Relaxed crystal structures

Re2CoN (P-6m2), relaxed in r2SCAN:
{"group": "P-6m2", "cell": {"a": 2.772, "c": 6.854}, "sites": [["Co", "1f", "2/3", "1/3", 0.5], ["Re", "2h", "1/3", "2/3", 0.2079], ["N", "1e", "2/3", "1/3", 0]]}

W2ReCo (Cmcm), relaxed in r2SCAN:
{"group": "Cmcm", "cell": {"a": 6.037, "b": 8.786, "c": 4.379}, "sites": [["Co", "4c", 0, 0.3665, 0.25], ["Re", "4c", 0, 0.8722, 0.25], ["W", "8g", 0.2594, 0.1207, 0.25]]}

W2ReCo (P42/mmc), relaxed in r2SCAN:
{"group": "P4_2/mmc", "cell": {"a": 4.857, "c": 4.873}, "sites": [["Co", "2c", 0, 0.5, 0], ["Re", "2e", 0, 0, 0.25], ["W", "4k", 0.251, 0.5, 0.5]]}

TaReCo (Imma), relaxed in PBE:
{"group": "Imma", "cell": {"a": 5.009, "b": 4.962, "c": 7.085}, "sites": [["Ta", "4e", 0, 0.25, 0.3749], ["Co", "4a", 0, 0, 0], ["Re", "4d", 0.25, 0.25, 0.75]]}

Re5Co3H (P3m1), relaxed in r2SCAN:
{"group": "P3m1", "cell": {"a": 5.407, "c": 4.246}, "sites": [["Co", "3d", 0.8246, 0.1754, 0.25], ["Re", "1b", "1/3", "2/3", 0.2485], ["Re", "3d", 0.1647, 0.8353, 0.7463], ["Re", "1c", "2/3", "1/3", 0.7446], ["H", "1a", 0, 0, 0.0478]]}

Ta2Co2NiSi (Cmcm), relaxed in r2SCAN:
{"group": "Cmcm", "cell": {"a": 4.831, "b": 8.283, "c": 7.543}, "sites": [["Ta", "8f", 0, 0.3341, 0.0606], ["Co", "8g", 0.2541, 0.0855, 0.25], ["Ni", "4c", 0, 0.8323, 0.25], ["Si", "4a", 0, 0, 0]]}

TaMoCo3Si (P63mc), relaxed in r2SCAN:
{"group": "P6_3mc", "cell": {"a": 4.767, "c": 7.423}, "sites": [["Ta", "2b", "1/3", "2/3", 0.063], ["Mo", "2b", "1/3", "2/3", 0.4351], ["Co", "6c", 0.8298, 0.1702, 0.2485], ["Si", "2a", 0, 0, -0.0018]]}

TaMoCo3Si (R3m), relaxed in r2SCAN:
{"group": "R3m", "cell": {"a": 4.768, "c": 11.242}, "sites": [["Ta", "3a", 0, 0, 0.375], ["Mo", "3a", 0, 0, 0.6242], ["Co", "9b", 0.4997, 0.5003, 0.4982], ["Si", "3a", 0, 0, -0.0022]]}

Ta2Co2NiSi (Ama2), relaxed in r2SCAN:
{"group": "Ama2", "cell": {"a": 7.542, "b": 8.346, "c": 4.797}, "sites": [["Ta", "8c", 0.0602, 0.3329, 0], ["Ni", "4b", 0.25, 0.083, 0.2469], ["Co", "4b", 0.25, 0.0844, 0.7399], ["Co", "4b", 0.25, 0.8298, -0.0074], ["Si", "4a", 0, 0, -0.008]]}

Ta2Co2NiSi (C2/m), relaxed in r2SCAN:
{"group": "C2/m", "cell": {"a": 8.277, "b": 4.82, "c": 4.684, "beta": 125.99}, "sites": [["Ta", "4i", 0.3762, 0, 0.1283], ["Co", "4f", 0.25, 0.25, 0.5], ["Ni", "2c", 0, 0, 0.5], ["Si", "2a", 0, 0, 0]]}
